Relaxed surfaces of ZrSc3As4 (Pm-3m)

Miller indices refer to the conventional cell with roughly a = 5.5 Å. A slab's termination, or an adsorbate's site, needn't be the most stable one. Unless it was free, the lattice is the bulk crystal's, which may come from another functional.

A (100) slab (12 As, 9 Sc and 3 Zr atoms), relaxed in r2SCAN with the first 8 atoms held:
24
Lattice="5.4635 0 0 0 5.4635 0 0 0 28.6588" pbc="T T F"
Zr 0 0 12.964
As 2.732 0 12.964
As 0 2.732 12.964
Sc 2.732 2.732 12.964
As 0 0 15.695
Sc 2.732 0 15.695
Sc 0 2.732 15.695
As 2.732 2.732 15.695
As 2.732 0 7.383
As 0 2.732 7.383
Sc 2.732 2.732 7.636
Zr 0 0 7.681
Sc 2.732 0 10.236
Sc 0 2.732 10.236
As 0 0 10.251
As 2.732 2.732 10.252
Zr 0 0 18.415
As 2.732 0 18.411
As 0 2.732 18.411
Sc 2.732 2.732 18.448
Sc 2.732 0 21.045
Sc 0 2.732 21.045
As 0 0 21.228
As 2.732 2.732 21.26
